Relaxed structures from a DFT study of P substituting for Cu at the (101)[010] symmetric tilt grain boundary in θ-CuAl2

They can include metastable forms and reference structures, such as a clean host or a free molecule. Learned potentials proposed many of the starting structures, and made any amorphous part.

A periodic cell (Al112Cu55P), relaxed in r2SCAN with the first 28 atoms held:
168
Lattice="9.0021 -3.8423 0 6.0014 7.6847 0 0 0 26.5595" pbc="T T T"
Cu 6.043 -1.487 0
Al 4.078 0.1 0
Al 10.079 0.101 0
Al 1.006 0.968 0
Al 7.007 0.969 0
Cu 3.042 2.355 0
Cu 9.043 2.356 0
Al 7.079 3.943 0
Al 13.08 3.943 0
Al 4.006 4.811 0
Al 10.007 4.811 0
Cu 6.042 6.198 0
Al 8.067 -1.391 1.569
Al 5.066 2.451 1.569
Al 11.068 2.452 1.569
Al 8.067 6.294 1.569
Cu 8.968 -3.787 1.955
Cu 5.968 0.055 1.955
Cu 11.969 0.055 1.955
Cu 8.968 3.897 1.955
Cu 8.968 -3.787 24.604
Cu 5.968 0.055 24.604
Cu 11.969 0.055 24.604
Cu 8.968 3.897 24.604
Al 8.067 -1.391 24.991
Al 5.066 2.451 24.991
Al 11.068 2.452 24.991
Al 8.067 6.294 24.991
Al 2.103 1.586 2.361
Al 8.111 1.582 2.358
Al 5.108 5.424 2.359
Al 11.113 5.425 2.361
Al 3.969 0.079 3.492
Al 9.971 0.077 3.504
Al 6.973 3.917 3.489
Al 12.975 3.914 3.497
Cu 9.013 -2.262 3.81
Cu 6.012 1.585 3.799
Cu 12.013 1.58 3.805
Cu 9.011 5.424 3.801
Al 6.974 -0.762 4.165
Al 3.97 3.076 4.164
Al 9.972 3.076 4.161
Al 6.969 6.92 4.163
Al 8.071 1.571 5.346
Al 5.065 5.414 5.345
Al 11.066 5.411 5.342
Al 2.073 1.576 5.357
Cu 3.017 -0.781 5.682
Cu 9.026 -0.782 5.699
Cu 6.026 3.066 5.681
Cu 12.018 3.063 5.685
Al 8.069 -3.124 6.023
Al 5.055 0.733 6.007
Al 11.084 0.715 6.029
Al 8.079 4.558 6.022
Al 6.952 -0.775 7.161
Al 3.987 3.058 7.213
Al 9.988 3.072 7.223
Al 6.982 6.904 7.209
Cu 9.058 0.733 7.549
Cu 6.035 4.557 7.543
Cu 12.038 4.563 7.548
Cu 3.037 0.713 7.556
Al 3.999 -1.633 7.887
Al 10.004 -1.633 7.904
Al 7.001 2.225 7.881
Al 12.992 2.21 7.886
Al 8.089 -3.156 9.073
Al 5.106 0.716 9.079
Al 11.106 0.731 9.1
Al 8.085 4.554 9.091
Cu 6.053 -1.629 9.427
Cu 3.087 2.206 9.439
Cu 9.049 2.242 9.443
Cu 6.05 6.027 9.417
Al 8.006 -0.052 9.62
Al 2.152 -0.261 9.713
Al 5.087 3.717 9.737
Al 11.088 3.716 9.758
Al 10.162 -1.906 10.847
Al 4.011 -1.648 10.949
Al 12.979 2.199 10.886
Al 6.939 2.269 10.925
Cu 6.106 -0.079 11.322
Cu 3.111 3.756 11.321
Cu 9.054 3.767 11.344
Cu 6.077 7.514 11.292
Al 6.94 -2.568 11.616
Al 10.067 1.491 11.649
Al 4.001 1.38 11.725
Al 6.928 5.183 11.739
P 8.618 -0.552 11.946
Al 5.069 -0.984 13.313
Al 10.968 -0.98 13.273
Al 1.754 -0.029 13.286
Cu 5.993 1.46 13.325
Cu 11.995 1.484 13.267
Al 8.025 2.89 13.338
Al 13.913 3.062 13.274
Al 4.949 3.735 13.327
Al 10.923 3.768 13.311
Cu 8.975 5.385 13.293
Al 8.086 0.087 14.154
Al 6.924 5.301 14.841
Al 3.904 1.374 14.875
Al 6.925 -2.461 14.991
Al 10.11 1.598 14.952
Cu 0.006 -0.002 15.24
Cu 3.051 3.792 15.241
Cu 5.969 -0.055 15.328
Cu 9.004 3.874 15.296
Al 12.924 2.277 15.646
Al 9.89 -1.569 15.67
Al 3.891 -1.541 15.679
Al 6.89 2.286 15.71
Al 2.008 -0.054 16.795
Al 5.016 3.783 16.822
Al 11.039 3.784 16.807
Al 7.999 -0.073 16.914
Cu 2.983 2.273 17.112
Cu 8.999 2.286 17.135
Cu 5.993 6.11 17.112
Cu 5.969 -1.574 17.182
Al 8.03 -3.078 17.5
Al 5.018 0.784 17.526
Al 11.032 0.765 17.476
Al 8.026 4.638 17.497
Al 3.938 -1.574 18.693
Al 9.943 -1.575 18.666
Al 6.956 2.271 18.684
Al 12.946 2.256 18.669
Cu 2.974 0.776 19.008
Cu 8.996 0.781 19.028
Cu 5.981 4.614 19.006
Cu 11.984 4.597 19.026
Al 3.943 3.11 19.345
Al 6.949 6.948 19.34
Al 6.929 -0.736 19.397
Al 9.947 3.111 19.36
Al 8.032 -3.091 20.54
Al 5.019 0.766 20.541
Al 11.037 0.758 20.541
Al 8.027 4.608 20.533
Cu 2.984 -0.739 20.883
Cu 8.995 -0.747 20.878
Cu 5.991 3.105 20.88
Cu 11.989 3.094 20.886
Al 2.032 1.605 21.209
Al 8.031 1.603 21.218
Al 5.031 5.444 21.21
Al 11.029 5.444 21.22
Al 6.952 -0.749 22.394
Al 3.954 3.091 22.396
Al 9.951 3.092 22.398
Al 6.948 6.935 22.393
Cu 8.991 -2.247 22.757
Cu 5.992 1.599 22.757
Cu 11.994 1.594 22.76
Cu 8.99 5.442 22.76
Al 3.961 0.091 23.07
Al 9.958 0.088 23.074
Al 6.959 3.931 23.075
Al 12.961 3.928 23.074
Al 2.092 1.593 24.199
Al 8.092 1.593 24.199
Al 5.094 5.433 24.2
Al 11.097 5.433 24.201

A periodic cell (Al112Cu55P), relaxed in r2SCAN with the first 28 atoms held:
168
Lattice="9.0021 -3.8423 0 6.0014 7.6847 0 0 0 26.5595" pbc="T T T"
Cu 6.043 -1.487 0
Al 4.078 0.1 0
Al 10.079 0.101 0
Al 1.006 0.968 0
Al 7.007 0.969 0
Cu 3.042 2.355 0
Cu 9.043 2.356 0
Al 7.079 3.943 0
Al 13.08 3.943 0
Al 4.006 4.811 0
Al 10.007 4.811 0
Cu 6.042 6.198 0
Al 8.067 -1.391 1.569
Al 5.066 2.451 1.569
Al 11.068 2.452 1.569
Al 8.067 6.294 1.569
Cu 8.968 -3.787 1.955
Cu 5.968 0.055 1.955
Cu 11.969 0.055 1.955
Cu 8.968 3.897 1.955
Cu 8.968 -3.787 24.604
Cu 5.968 0.055 24.604
Cu 11.969 0.055 24.604
Cu 8.968 3.897 24.604
Al 8.067 -1.391 24.991
Al 5.066 2.451 24.991
Al 11.068 2.452 24.991
Al 8.067 6.294 24.991
Al 2.099 1.587 2.365
Al 8.105 1.584 2.366
Al 5.104 5.427 2.364
Al 11.103 5.429 2.366
Al 3.965 0.079 3.504
Al 9.97 0.081 3.509
Al 6.968 3.917 3.508
Al 12.971 3.919 3.503
Cu 9.006 -2.255 3.817
Cu 6.006 1.584 3.817
Cu 12.007 1.582 3.814
Cu 9.002 5.426 3.815
Al 6.966 -0.76 4.172
Al 3.958 3.076 4.176
Al 9.962 3.08 4.167
Al 6.96 6.922 4.173
Al 2.049 1.581 5.374
Al 8.058 1.589 5.384
Al 5.043 5.429 5.362
Al 11.053 5.424 5.36
Cu 3.006 -0.769 5.703
Cu 9.011 -0.759 5.703
Cu 6.005 3.074 5.708
Cu 12.002 3.08 5.693
Al 8.061 -3.107 6.029
Al 5.053 0.729 6.04
Al 8.061 4.57 6.034
Al 11.049 0.746 6.052
Al 6.979 -0.746 7.238
Al 3.959 3.079 7.233
Al 6.958 6.933 7.232
Al 9.96 3.096 7.257
Cu 3.013 0.733 7.583
Cu 9.017 0.753 7.594
Cu 5.994 4.592 7.565
Cu 12.041 4.596 7.551
Al 3.987 -1.621 7.909
Al 9.976 -1.589 7.918
Al 6.976 2.243 7.934
Al 12.969 2.237 7.904
Al 8.018 4.634 9.048
Al 8.076 -3.094 9.097
Al 5.063 0.731 9.083
Al 11.057 0.763 9.122
Cu 6.03 -1.612 9.464
Cu 3.025 2.243 9.469
Cu 9.011 2.281 9.532
Cu 6.007 6.082 9.48
Al 11.141 3.731 9.718
Al 2.014 -0.075 9.767
Al 8.067 -0.084 9.8
Al 5.047 3.763 9.765
Al 9.928 -1.613 10.919
Al 3.94 -1.477 10.879
Al 6.809 2.177 10.904
Al 12.904 2.233 10.935
Cu 6.039 -0.11 11.345
Cu 3.085 3.753 11.346
P 9.054 3.898 11.278
Cu 6.037 7.617 11.343
Al 6.937 -2.499 11.71
Al 9.912 1.187 11.716
Al 3.946 1.367 11.726
Al 6.807 5.202 11.753
Cu 8.986 -2.369 13.285
Al 5.038 -1.041 13.307
Al 11.049 -1.034 13.294
Al 1.929 -0.148 13.272
Al 7.918 -0.129 13.287
Cu 5.967 1.467 13.283
Cu 11.924 1.481 13.274
Al 8.006 2.843 13.256
Al 13.947 2.914 13.309
Cu 8.99 5.284 13.281
Al 4.912 3.724 13.362
Al 11.101 3.756 13.778
Al 6.918 5.197 14.841
Al 7.062 -2.384 14.932
Al 3.933 1.35 14.868
Al 9.906 1.335 14.855
Cu 6.045 -0.053 15.249
Cu 9.011 3.76 15.237
Cu 6.078 7.603 15.245
Cu 3.026 3.779 15.251
Al 3.913 -1.594 15.677
Al 9.922 -1.601 15.662
Al 6.906 2.247 15.653
Al 12.916 2.239 15.672
Al 2.051 -0.095 16.803
Al 8.053 -0.097 16.795
Al 5.039 3.753 16.787
Al 11.042 3.758 16.791
Cu 6.017 -1.588 17.121
Cu 3.016 2.24 17.108
Cu 9.01 2.238 17.1
Cu 6.011 6.083 17.108
Al 8.06 -3.104 17.482
Al 11.049 0.741 17.468
Al 5.054 0.752 17.472
Al 8.049 4.588 17.459
Al 3.963 -1.6 18.655
Al 9.97 -1.604 18.661
Al 6.971 2.243 18.657
Al 12.964 2.235 18.657
Cu 3.008 0.745 18.995
Cu 9.01 0.743 18.987
Cu 6.008 4.585 18.986
Cu 12.006 4.585 18.991
Al 6.963 -0.752 19.338
Al 3.963 3.088 19.331
Al 9.962 3.082 19.327
Al 6.966 6.928 19.335
Al 8.05 -3.104 20.526
Al 5.049 0.741 20.525
Al 11.052 0.735 20.521
Al 8.052 4.579 20.52
Cu 3.004 -0.761 20.867
Cu 9.004 -0.76 20.866
Cu 6.004 3.083 20.861
Cu 12.004 3.08 20.862
Al 2.044 1.587 21.2
Al 8.045 1.587 21.194
Al 5.044 5.426 21.197
Al 11.047 5.428 21.197
Al 6.959 -0.759 22.385
Al 3.963 3.084 22.387
Al 9.959 3.082 22.386
Al 6.961 6.927 22.387
Cu 6 1.589 22.749
Cu 12 1.587 22.749
Cu 9.001 5.428 22.748
Cu 9.001 -2.254 22.751
Al 3.966 0.078 23.059
Al 9.966 0.08 23.06
Al 6.964 3.922 23.057
Al 12.966 3.922 23.059
Al 2.099 1.585 24.196
Al 8.099 1.587 24.195
Al 5.1 5.427 24.194
Al 11.101 5.428 24.196

A periodic cell (Al112Cu55P), relaxed in r2SCAN with the first 28 atoms held:
168
Lattice="9.0021 -3.8423 0 6.0014 7.6847 0 0 0 26.5595" pbc="T T T"
Cu 6.043 -1.487 0
Al 4.078 0.1 0
Al 10.079 0.101 0
Al 1.006 0.968 0
Al 7.007 0.969 0
Cu 3.042 2.355 0
Cu 9.043 2.356 0
Al 7.079 3.943 0
Al 13.08 3.943 0
Al 4.006 4.811 0
Al 10.007 4.811 0
Cu 6.042 6.198 0
Al 8.067 -1.391 1.569
Al 5.066 2.451 1.569
Al 11.068 2.452 1.569
Al 8.067 6.294 1.569
Cu 8.968 -3.787 1.955
Cu 5.968 0.055 1.955
Cu 11.969 0.055 1.955
Cu 8.968 3.897 1.955
Cu 8.968 -3.787 24.604
Cu 5.968 0.055 24.604
Cu 11.969 0.055 24.604
Cu 8.968 3.897 24.604
Al 8.067 -1.391 24.991
Al 5.066 2.451 24.991
Al 11.068 2.452 24.991
Al 8.067 6.294 24.991
Al 2.108 1.58 2.359
Al 8.109 1.579 2.365
Al 5.104 5.425 2.359
Al 11.107 5.426 2.362
Al 3.966 0.072 3.497
Al 9.972 0.06 3.497
Al 6.963 3.917 3.498
Al 12.969 3.911 3.503
Cu 9.01 -2.273 3.807
Cu 6.003 1.577 3.804
Cu 12.01 1.572 3.806
Cu 9.007 5.422 3.81
Al 6.963 -0.779 4.156
Al 3.96 3.071 4.168
Al 9.965 3.068 4.16
Al 6.963 6.91 4.171
Al 8.05 1.553 5.338
Al 2.06 1.562 5.36
Al 5.063 5.414 5.362
Al 11.066 5.41 5.351
Cu 3.015 -0.775 5.69
Cu 9.008 -0.802 5.683
Cu 12.013 3.05 5.69
Cu 6.003 3.059 5.689
Al 8.071 -3.15 6.035
Al 5.063 0.714 6.034
Al 11.063 0.696 6.019
Al 8.04 4.58 6.03
Al 9.916 3.023 7.115
Al 6.963 -0.799 7.214
Al 3.975 3.062 7.237
Al 6.992 6.904 7.247
Cu 9.01 0.691 7.534
Cu 3.027 0.709 7.579
Cu 6.02 4.562 7.565
Cu 12.037 4.555 7.554
Al 3.976 -1.629 7.892
Al 9.982 -1.635 7.904
Al 6.962 2.191 7.889
Al 12.985 2.206 7.906
Al 8.086 -3.106 9.103
Al 5.061 0.704 9.119
Al 11.056 0.71 9.086
Al 8.078 4.501 9.101
Cu 3.037 2.219 9.45
Cu 8.995 2.19 9.42
Cu 6.013 -1.627 9.458
Al 10.823 3.793 9.531
Cu 6.091 6.053 9.457
Al 8.053 -0.141 9.745
Al 5.127 3.651 9.745
Al 2.102 -0.11 9.796
Al 9.966 -1.609 10.901
Al 13.112 2.107 10.859
Al 7.008 2.191 10.92
Al 3.931 -1.648 10.99
Cu 6.056 -0.083 11.345
Cu 3.101 3.754 11.314
Cu 6.106 7.617 11.325
Al 9.86 1.299 11.616
Al 7.085 -2.359 11.689
Al 3.976 1.397 11.734
Al 7.189 5.254 11.664
P 11.382 3.476 11.793
Al 8.119 2.962 13.166
Cu 9.012 -2.36 13.287
Al 5.036 -0.917 13.345
Al 10.998 -0.887 13.276
Al 2.005 -0.075 13.32
Al 7.939 -0.073 13.345
Cu 6.017 1.533 13.281
Cu 11.98 1.586 13.259
Cu 9.045 5.329 13.332
Al 5.24 6.567 13.294
Al 4.927 3.762 13.355
Al 11.113 3.929 14.11
Al 9.901 1.383 14.903
Al 3.966 1.461 14.867
Al 6.975 5.232 14.919
Al 7.111 -2.263 14.954
Cu 3.033 3.846 15.248
Cu 0.082 -0.03 15.268
Cu 6.034 0.038 15.299
Cu 8.991 3.799 15.276
Al 9.932 -1.544 15.649
Al 6.94 2.315 15.592
Al 3.911 -1.542 15.713
Al 12.913 2.331 15.652
Al 2.04 -0.042 16.828
Al 8.049 -0.046 16.805
Al 5.047 3.793 16.783
Al 11.021 3.79 16.89
Cu 6.012 -1.539 17.141
Cu 3.012 2.291 17.116
Cu 8.993 2.281 17.135
Cu 6 6.128 17.124
Al 8.048 -3.059 17.491
Al 5.044 0.811 17.495
Al 11.042 0.793 17.47
Al 8.044 4.629 17.512
Al 3.966 -1.555 18.676
Al 9.965 -1.56 18.663
Al 6.96 2.283 18.675
Al 12.959 2.28 18.672
Cu 2.992 0.787 19.009
Cu 9.002 0.776 19.006
Cu 5.995 4.626 19.003
Cu 12.005 4.631 19.025
Al 3.965 3.122 19.336
Al 6.958 -0.714 19.355
Al 9.951 3.113 19.371
Al 6.957 6.964 19.352
Al 8.042 -3.074 20.539
Al 5.039 0.775 20.531
Al 11.045 0.764 20.531
Al 8.038 4.609 20.536
Cu 3.001 -0.733 20.879
Cu 8.999 -0.734 20.877
Cu 5.996 3.111 20.878
Cu 12.003 3.104 20.88
Al 2.037 1.612 21.209
Al 8.037 1.613 21.208
Al 5.038 5.452 21.209
Al 11.041 5.452 21.217
Al 6.959 -0.741 22.394
Al 3.954 3.097 22.39
Al 9.958 3.099 22.394
Al 6.959 6.94 22.393
Cu 8.999 -2.241 22.756
Cu 5.998 1.604 22.76
Cu 11.996 1.601 22.758
Cu 8.998 5.444 22.757
Al 3.965 0.094 23.072
Al 9.966 0.091 23.069
Al 6.966 3.936 23.068
Al 12.966 3.936 23.07
Al 2.095 1.59 24.198
Al 8.1 1.592 24.2
Al 5.096 5.436 24.199
Al 11.097 5.436 24.199

A periodic cell (Al112Cu55P), relaxed in r2SCAN with the first 28 atoms held:
168
Lattice="9.0021 -3.8423 0 6.0014 7.6847 0 0 0 26.5595" pbc="T T T"
Cu 6.043 -1.487 0
Al 4.078 0.1 0
Al 10.079 0.101 0
Al 1.006 0.968 0
Al 7.007 0.969 0
Cu 3.042 2.355 0
Cu 9.043 2.356 0
Al 7.079 3.943 0
Al 13.08 3.943 0
Al 4.006 4.811 0
Al 10.007 4.811 0
Cu 6.042 6.198 0
Al 8.067 -1.391 1.569
Al 5.066 2.451 1.569
Al 11.068 2.452 1.569
Al 8.067 6.294 1.569
Cu 8.968 -3.787 1.955
Cu 5.968 0.055 1.955
Cu 11.969 0.055 1.955
Cu 8.968 3.897 1.955
Cu 8.968 -3.787 24.604
Cu 5.968 0.055 24.604
Cu 11.969 0.055 24.604
Cu 8.968 3.897 24.604
Al 8.067 -1.391 24.991
Al 5.066 2.451 24.991
Al 11.068 2.452 24.991
Al 8.067 6.294 24.991
Al 2.1 1.588 2.364
Al 8.101 1.588 2.366
Al 5.101 5.428 2.364
Al 11.102 5.431 2.366
Al 3.967 0.082 3.502
Al 9.968 0.079 3.503
Al 6.966 3.924 3.502
Al 12.97 3.921 3.506
Cu 9.004 -2.257 3.813
Cu 6.004 1.591 3.809
Cu 12.005 1.587 3.813
Cu 9.002 5.43 3.81
Al 6.962 -0.756 4.169
Al 3.963 3.081 4.171
Al 9.96 3.082 4.172
Al 6.959 6.923 4.173
Al 2.054 1.585 5.361
Al 8.049 1.589 5.362
Al 5.054 5.431 5.37
Al 11.051 5.429 5.36
Cu 3.005 -0.762 5.695
Cu 9.006 -0.763 5.698
Cu 6.006 3.083 5.699
Cu 12.009 3.077 5.699
Al 8.064 -3.111 6.038
Al 5.051 0.74 6.028
Al 11.055 0.734 6.038
Al 8.051 4.586 6.038
Al 6.956 -0.751 7.216
Al 3.972 3.088 7.221
Al 9.958 3.084 7.22
Al 6.968 6.927 7.253
Cu 3.012 0.737 7.568
Cu 9.01 0.748 7.568
Cu 6.013 4.592 7.576
Cu 12.019 4.584 7.565
Al 3.955 -1.611 7.899
Al 9.978 -1.603 7.884
Al 6.966 2.241 7.909
Al 12.982 2.247 7.921
Al 8.064 -3.079 9.113
Al 5.064 0.739 9.089
Al 11.055 0.746 9.09
Al 8.045 4.592 9.106
Cu 5.989 -1.593 9.433
Cu 3.053 2.248 9.428
Cu 9.009 2.237 9.465
Cu 6.006 6.101 9.492
Al 11.018 3.748 9.737
Al 2.032 -0.082 9.794
Al 8.016 -0.082 9.754
Al 5.058 3.761 9.775
Al 9.963 -1.545 10.761
Al 3.897 -1.593 10.912
Al 6.898 2.226 10.905
Al 12.879 2.257 10.915
Cu 6.058 -0.102 11.337
Cu 3.03 3.76 11.317
Cu 9.042 3.753 11.327
Cu 0.015 0.018 11.404
Al 6.768 -2.595 11.615
Al 3.931 1.346 11.669
Al 9.897 1.32 11.72
Al 6.993 5.25 11.68
P 8.953 -2.291 13.277
Al 5.073 -1.072 13.285
Al 11.093 -1.083 13.283
Al 2.006 -0.183 13.303
Al 7.859 -0.041 13.293
Cu 11.939 1.415 13.284
Cu 5.9 1.465 13.285
Al 7.949 2.887 13.28
Al 10.916 3.643 13.289
Al 4.926 3.691 13.316
Cu 9.009 5.269 13.284
Al 5.09 6.45 13.283
Al 9.895 1.317 14.845
Al 3.923 1.337 14.9
Al 6.983 5.24 14.887
Al 6.766 -2.596 14.955
Cu 9.011 -3.821 15.167
Cu 6.053 -0.1 15.237
Cu 9.037 3.754 15.241
Cu 3.021 3.761 15.256
Al 12.877 2.266 15.649
Al 3.893 -1.591 15.654
Al 6.897 2.23 15.655
Al 9.956 -1.542 15.805
Al 2.029 -0.083 16.767
Al 8.01 -0.081 16.813
Al 5.055 3.763 16.783
Al 11.017 3.751 16.826
Cu 5.984 -1.59 17.135
Cu 3.05 2.249 17.141
Cu 9.008 2.238 17.099
Cu 6.002 6.104 17.076
Al 8.054 -3.078 17.453
Al 5.059 0.74 17.483
Al 11.053 0.753 17.48
Al 8.042 4.597 17.461
Al 12.98 2.254 18.642
Al 3.953 -1.613 18.667
Al 9.973 -1.603 18.68
Al 6.97 2.247 18.657
Cu 3.006 0.736 18.997
Cu 9.006 0.749 18.996
Cu 6.008 4.59 18.986
Cu 12.014 4.585 18.998
Al 6.957 -0.756 19.349
Al 3.967 3.093 19.346
Al 9.959 3.084 19.345
Al 6.965 6.926 19.314
Al 8.056 -3.111 20.525
Al 5.046 0.736 20.535
Al 11.046 0.743 20.527
Al 8.049 4.583 20.522
Cu 3.002 -0.765 20.87
Cu 9.004 -0.762 20.866
Cu 6.004 3.084 20.864
Cu 12.007 3.079 20.864
Al 2.046 1.579 21.204
Al 8.048 1.589 21.202
Al 5.048 5.431 21.192
Al 11.046 5.423 21.202
Al 6.961 -0.76 22.388
Al 3.961 3.084 22.386
Al 9.964 3.083 22.389
Al 6.96 6.921 22.389
Cu 9.001 -2.258 22.748
Cu 12.003 1.587 22.749
Cu 6 1.59 22.752
Cu 9 5.427 22.752
Al 3.964 0.076 23.064
Al 9.964 0.08 23.06
Al 6.963 3.922 23.062
Al 12.967 3.921 23.058
Al 2.098 1.585 24.196
Al 8.101 1.585 24.198
Al 5.099 5.428 24.197
Al 11.104 5.425 24.197

A periodic cell (Al112Cu55P), relaxed in r2SCAN with the first 28 atoms held:
168
Lattice="9.0021 -3.8423 0 6.0014 7.6847 0 0 0 26.5595" pbc="T T T"
Cu 6.043 -1.487 0
Al 4.078 0.1 0
Al 10.079 0.101 0
Al 1.006 0.968 0
Al 7.007 0.969 0
Cu 3.042 2.355 0
Cu 9.043 2.356 0
Al 7.079 3.943 0
Al 13.08 3.943 0
Al 4.006 4.811 0
Al 10.007 4.811 0
Cu 6.042 6.198 0
Al 8.067 -1.391 1.569
Al 5.066 2.451 1.569
Al 11.068 2.452 1.569
Al 8.067 6.294 1.569
Cu 8.968 -3.787 1.955
Cu 5.968 0.055 1.955
Cu 11.969 0.055 1.955
Cu 8.968 3.897 1.955
Cu 8.968 -3.787 24.604
Cu 5.968 0.055 24.604
Cu 11.969 0.055 24.604
Cu 8.968 3.897 24.604
Al 8.067 -1.391 24.991
Al 5.066 2.451 24.991
Al 11.068 2.452 24.991
Al 8.067 6.294 24.991
Al 2.1 1.584 2.362
Al 8.102 1.581 2.36
Al 5.103 5.422 2.361
Al 11.1 5.427 2.356
Al 3.959 0.068 3.491
Al 9.958 0.067 3.492
Al 6.961 3.903 3.493
Al 12.955 3.911 3.488
Cu 8.997 -2.272 3.807
Cu 5.997 1.569 3.8
Cu 11.995 1.573 3.799
Cu 8.995 5.413 3.801
Al 6.951 -0.779 4.166
Al 3.953 3.065 4.155
Al 9.945 3.062 4.162
Al 6.951 6.905 4.162
Al 2.047 1.565 5.345
Al 8.041 1.561 5.346
Al 5.036 5.399 5.341
Al 11.047 5.406 5.347
Cu 2.997 -0.794 5.675
Cu 8.996 -0.79 5.684
Cu 5.99 3.046 5.676
Cu 11.986 3.055 5.674
Al 8.031 -3.133 6.022
Al 5.047 0.702 6.02
Al 11.039 0.716 6.024
Al 8.043 4.542 6.02
Al 6.947 -0.795 7.223
Al 3.942 3.045 7.197
Al 9.948 3.049 7.216
Al 6.933 6.869 7.17
Cu 2.996 0.707 7.532
Cu 8.99 0.714 7.542
Cu 5.985 4.532 7.537
Cu 11.99 4.545 7.554
Al 3.963 -1.639 7.877
Al 9.948 -1.645 7.887
Al 6.945 2.193 7.879
Al 12.92 2.169 7.865
Al 8.029 -3.154 9.033
Al 5.058 0.697 9.064
Al 11.022 0.691 9.091
Al 8.028 4.557 9.054
Cu 3.014 2.213 9.412
Cu 8.988 2.205 9.437
Cu 5.964 6.006 9.402
Cu 6.016 -1.649 9.463
Al 2.024 -0.168 9.655
Al 8.056 -0.133 9.717
Al 5 3.696 9.75
Al 11.032 3.71 9.738
Al 9.97 -1.686 10.818
Al 3.963 -1.622 10.851
Al 6.918 2.224 10.88
Al 12.913 2.177 10.896
Cu 5.96 7.557 11.215
Cu 6.112 -0.074 11.32
Cu 8.969 3.813 11.27
Cu 2.954 3.731 11.367
Al 4.113 1.497 11.573
Al 10.162 1.68 11.61
Al 7.337 -2.188 11.706
Al 6.756 5.072 11.73
Al 2.096 -0.342 12.35
Al 5.047 -1.002 13.269
Al 10.519 -0.599 13.295
Cu 5.926 1.505 13.297
Cu 11.978 1.546 13.314
Al 8.044 2.846 13.272
Al 13.893 3.138 13.263
Al 4.848 3.751 13.317
Cu 8.99 5.284 13.262
Al 7.856 -0.058 13.469
Al 10.963 3.778 13.571
P 1.864 1.023 14.192
Al 6.894 5.25 14.814
Al 6.984 -2.368 14.931
Al 9.942 1.465 14.972
Al 4.051 1.562 15.016
Cu 9.048 -3.776 15.263
Cu 5.983 -0.022 15.275
Cu 12.038 0.075 15.289
Cu 9 3.826 15.27
Al 3.907 -1.556 15.684
Al 6.909 2.321 15.661
Al 12.968 2.356 15.669
Al 9.873 -1.378 15.934
Al 5.058 3.845 16.807
Al 11.048 3.821 16.797
Al 2.099 -0.026 16.861
Al 7.916 0.037 16.883
Cu 6.059 6.171 17.103
Cu 5.99 -1.548 17.164
Cu 9.009 2.303 17.15
Cu 3.039 2.364 17.195
Al 8.067 -3.02 17.499
Al 5.033 0.789 17.516
Al 11.082 0.851 17.547
Al 8.062 4.652 17.484
Al 3.972 -1.561 18.697
Al 9.996 -1.546 18.728
Al 6.972 2.3 18.68
Al 13.02 2.312 18.678
Cu 3.027 0.807 19.049
Cu 9.01 0.799 19.036
Cu 12.022 4.627 19.02
Cu 6.038 4.653 19
Al 6.964 -0.723 19.387
Al 9.982 3.132 19.354
Al 3.993 3.159 19.374
Al 6.994 6.974 19.366
Al 8.065 -3.076 20.54
Al 8.059 4.627 20.545
Al 5.058 0.783 20.561
Al 11.054 0.783 20.55
Cu 3.025 -0.727 20.899
Cu 9.013 -0.725 20.892
Cu 6.018 3.124 20.878
Cu 12.02 3.118 20.885
Al 2.056 1.615 21.241
Al 8.047 1.624 21.222
Al 5.056 5.462 21.213
Al 11.055 5.456 21.224
Al 6.969 -0.733 22.4
Al 3.975 3.113 22.397
Al 9.972 3.108 22.396
Al 6.971 6.945 22.397
Cu 9.006 -2.237 22.762
Cu 6.008 1.613 22.765
Cu 12.008 1.612 22.762
Cu 9.009 5.448 22.769
Al 3.974 0.099 23.085
Al 9.973 0.098 23.081
Al 6.971 3.944 23.073
Al 12.976 3.942 23.075
Al 2.099 1.595 24.205
Al 8.1 1.596 24.2
Al 5.099 5.438 24.203
Al 11.104 5.437 24.205
